Relaxed structures: Immm Rb2PtS2(011) on Pmn21 Cu3AsS4(010)

4 cells of Rb2PtS2(011) on 2 of Cu3AsS4(010), with [100] along [100]; the film is strained by +0.7% and +0.2% in the plane and −0.2% along its normal. The learned potential PET-MAD placed the film on the substrate, for up to three pairs of terminations. DFT then relaxed up to 6 Å on each side of the interface, with the rest of the substrate held and the rest of the film rigid, and the same atoms of each slab alone.

The interface (16 As, 48 Cu, 16 Pt, 32 Rb and 96 S atoms), relaxed in r2SCAN+rVV10:
208
Lattice="0 7.3351 0 -12.2147 0 0 0 0 60.48" pbc="T T F"
S -11.546 1.859 6.717
S -5.438 1.859 6.717
S -11.544 5.47 6.719
S -5.437 5.47 6.719
Cu -9.489 1.772 7.434
Cu -3.382 1.772 7.434
Cu -9.488 5.554 7.435
Cu -3.381 5.554 7.435
S -8.39 3.664 7.693
S -2.282 3.664 7.693
As -6.136 3.664 7.8
As -0.029 3.664 7.8
Cu -12.137 7.332 7.927
Cu -6.029 7.332 7.927
S -8.333 7.331 8.033
S -2.226 7.331 8.033
S -11.462 3.672 9.92
Cu -9.183 3.666 9.868
S -5.355 3.672 9.92
Cu -3.075 3.666 9.868
S -11.416 7.334 10.098
As -9.173 7.333 10.112
S -5.309 7.334 10.098
As -3.065 7.333 10.112
Cu -6.151 1.872 11.037
Cu -0.043 1.872 11.037
Cu -6.153 5.469 11.043
Cu -0.045 5.469 11.043
S -8.408 1.86 11.104
S -2.3 1.86 11.104
S -8.411 5.471 11.105
S -2.304 5.471 11.105
S -11.461 1.839 13.169
Cu -9.205 1.821 13.229
S -5.354 1.839 13.169
Cu -3.098 1.821 13.229
S -11.461 5.497 13.169
Cu -9.205 5.515 13.229
S -5.354 5.497 13.169
Cu -3.098 5.515 13.229
As -12.213 3.668 14.239
S -8.344 3.668 14.212
As -6.106 3.668 14.239
S -2.236 3.668 14.212
S -8.382 0 14.321
Cu -6.113 0 14.314
S -2.275 0 14.321
Cu -0.006 0 14.314
S -11.436 3.668 16.329
Cu -9.167 3.668 16.336
S -5.329 3.668 16.329
Cu -3.06 3.668 16.336
S -11.397 0 16.438
As -9.159 0 16.41
S -5.29 0 16.438
As -3.052 0 16.41
Cu -6.151 1.847 17.421
Cu -0.044 1.847 17.421
Cu -6.151 5.488 17.421
Cu -0.044 5.488 17.421
S -8.408 1.829 17.481
S -2.3 1.829 17.481
S -8.408 5.506 17.481
S -2.3 5.506 17.481
S -11.461 1.839 19.552
Cu -9.205 1.821 19.612
S -5.354 1.839 19.552
Cu -3.098 1.821 19.612
S -11.461 5.497 19.552
Cu -9.205 5.515 19.612
S -5.354 5.497 19.552
Cu -3.098 5.515 19.612
As -12.213 3.668 20.622
S -8.344 3.668 20.595
As -6.106 3.668 20.622
S -2.236 3.668 20.595
S -8.382 0 20.703
Cu -6.113 0 20.697
S -2.275 0 20.703
Cu -0.006 0 20.697
S -11.436 3.668 22.712
Cu -9.167 3.668 22.719
S -5.329 3.668 22.712
Cu -3.06 3.668 22.719
S -11.397 0 22.82
As -9.159 0 22.793
S -5.29 0 22.82
As -3.052 0 22.793
Cu -6.151 1.847 23.804
Cu -0.044 1.847 23.804
Cu -6.151 5.488 23.804
Cu -0.044 5.488 23.804
S -8.408 1.829 23.863
S -2.3 1.829 23.863
S -8.408 5.506 23.863
S -2.3 5.506 23.863
S -5.372 1.805 25.946
S -5.373 5.533 25.946
S -11.492 1.788 25.954
Cu -9.249 1.824 25.984
Cu -3.122 1.822 25.993
S -11.492 5.545 25.954
Cu -9.248 5.507 25.984
Cu -3.123 5.52 25.993
S -8.409 3.665 26.953
As -6.143 3.669 26.988
S -2.292 3.671 26.975
As -0.03 3.667 26.976
S -8.39 7.333 27.002
Cu -6.126 0.002 27.149
S -2.302 0.003 27.079
Cu -0.037 7.334 27.197
S -11.417 3.661 29.113
Cu -9.136 3.651 29.12
S -5.282 3.677 29.134
Cu -3 3.685 29.14
As -9.189 7.332 29.102
As -3.064 0.009 29.197
S -5.331 0.013 29.318
S -11.463 7.326 29.368
Cu -6.387 1.878 29.743
Cu -0.331 1.86 29.695
Cu -6.386 5.483 29.731
Cu -0.335 5.457 29.704
S -8.498 5.537 30.23
S -8.494 1.781 30.253
S -2.41 1.833 30.339
S -2.409 5.527 30.354
Rb -4.284 3.737 32.682
Rb -4.261 0.069 32.783
Rb -10.465 1.92 32.821
Rb -10.453 5.598 32.821
S -0.965 3.751 33.331
S -0.902 0.081 33.407
S -6.982 1.931 33.393
S -6.973 5.57 33.403
Pt -7.92 0.084 34.564
Pt -1.827 1.917 34.583
Pt -7.913 3.751 34.589
Pt -1.828 5.582 34.584
S -2.729 0.082 35.807
S -8.861 1.91 35.768
S -2.773 3.749 35.767
S -8.856 5.592 35.772
Rb -11.619 0.081 36.394
Rb -5.505 1.912 36.375
Rb -11.635 3.75 36.364
Rb -5.502 5.583 36.379
Rb -8.604 0.085 38.589
Rb -2.496 1.919 38.589
Rb -8.604 3.753 38.589
Rb -2.496 5.586 38.589
S -5.264 0.079 39.162
S -11.371 1.913 39.162
S -5.264 3.746 39.162
S -11.371 5.58 39.162
Pt -0.064 0.077 40.384
Pt -6.171 1.911 40.384
Pt -0.064 3.745 40.384
Pt -6.171 5.579 40.384
S -7.075 0.078 41.605
S -0.968 1.912 41.605
S -7.075 3.745 41.605
S -0.968 5.579 41.605
Rb -3.736 0.072 42.179
Rb -9.844 1.906 42.179
Rb -3.736 3.74 42.179
Rb -9.844 5.574 42.179
Rb -0.724 0.085 44.412
Rb -6.831 1.919 44.412
Rb -0.724 3.753 44.412
Rb -6.831 5.586 44.412
S -9.598 0.079 44.986
S -3.491 1.913 44.986
S -9.598 3.746 44.986
S -3.491 5.58 44.986
Pt -4.399 0.077 46.208
Pt -10.506 1.911 46.208
Pt -4.399 3.745 46.208
Pt -10.506 5.579 46.208
S -11.41 0.078 47.429
S -5.302 1.912 47.429
S -11.41 3.745 47.429
S -5.302 5.579 47.429
Rb -8.071 0.072 48.002
Rb -1.964 1.906 48.002
Rb -8.071 3.74 48.002
Rb -1.964 5.574 48.002
Rb -5.041 0.073 50.191
Rb -11.148 1.907 50.191
Rb -5.041 3.741 50.191
Rb -11.148 5.574 50.191
S -1.699 0.071 50.813
S -7.807 1.905 50.813
S -1.699 3.739 50.813
S -7.807 5.573 50.813
Pt -8.744 0.069 52.016
Pt -2.637 1.903 52.016
Pt -8.744 3.737 52.016
Pt -2.637 5.571 52.016
S -3.534 0.072 53.239
S -9.641 1.906 53.239
S -3.534 3.739 53.239
S -9.641 5.573 53.239
Rb -0.141 0.062 53.744
Rb -6.248 1.896 53.744
Rb -0.141 3.73 53.744
Rb -6.248 5.564 53.744

The strained slab of Immm Rb2PtS2(011) alone (16 Pt, 32 Rb and 32 S atoms), relaxed in r2SCAN+rVV10:
80
Lattice="0 7.3351 0 -12.2147 0 0 0 0 34.56" pbc="T T F"
Rb -4.317 0.082 6.868
Rb -10.424 1.913 6.866
Rb -4.317 3.749 6.867
Rb -10.425 5.582 6.869
S -0.935 0.081 7.32
S -7.043 1.917 7.32
S -0.935 3.749 7.32
S -7.042 5.584 7.321
Pt -7.938 0.083 8.551
Pt -1.831 1.916 8.551
Pt -7.938 3.75 8.551
Pt -1.831 5.583 8.551
S -2.752 0.082 9.767
S -8.861 1.917 9.767
S -2.753 3.749 9.767
S -8.86 5.584 9.768
Rb -11.644 0.083 10.377
Rb -5.538 1.916 10.378
Rb -11.646 3.751 10.377
Rb -5.537 5.582 10.377
Rb -8.613 0.088 12.576
Rb -2.505 1.922 12.576
Rb -8.613 3.756 12.576
Rb -2.505 5.59 12.576
S -5.273 0.082 13.149
S -11.38 1.916 13.149
S -5.273 3.75 13.149
S -11.38 5.583 13.149
Pt -0.073 0.081 14.371
Pt -6.18 1.914 14.371
Pt -0.073 3.748 14.371
Pt -6.18 5.582 14.371
S -7.084 0.081 15.592
S -0.977 1.915 15.592
S -7.084 3.749 15.592
S -0.977 5.582 15.592
Rb -3.745 0.076 16.166
Rb -9.852 1.909 16.166
Rb -3.745 3.743 16.166
Rb -9.852 5.577 16.166
Rb -0.732 0.088 18.399
Rb -6.84 1.922 18.399
Rb -0.732 3.756 18.399
Rb -6.84 5.59 18.399
S -9.607 0.082 18.973
S -3.5 1.916 18.973
S -9.607 3.75 18.973
S -3.5 5.583 18.973
Pt -4.407 0.081 20.195
Pt -10.515 1.914 20.195
Pt -4.407 3.748 20.195
Pt -10.515 5.582 20.195
S -11.419 0.081 21.416
S -5.311 1.915 21.416
S -11.419 3.749 21.416
S -5.311 5.582 21.416
Rb -8.08 0.076 21.99
Rb -1.972 1.909 21.99
Rb -8.08 3.743 21.99
Rb -1.972 5.577 21.99
Rb -5.05 0.076 24.178
Rb -11.157 1.91 24.178
Rb -5.05 3.744 24.178
Rb -11.157 5.578 24.178
S -1.708 0.075 24.801
S -7.816 1.908 24.801
S -1.708 3.742 24.801
S -7.816 5.576 24.801
Pt -8.753 0.073 26.003
Pt -2.646 1.906 26.003
Pt -8.753 3.74 26.003
Pt -2.646 5.574 26.003
S -3.542 0.075 27.227
S -9.65 1.909 27.227
S -3.542 3.743 27.227
S -9.65 5.576 27.227
Rb -0.149 0.066 27.731
Rb -6.257 1.9 27.731
Rb -0.149 3.733 27.731
Rb -6.257 5.567 27.731
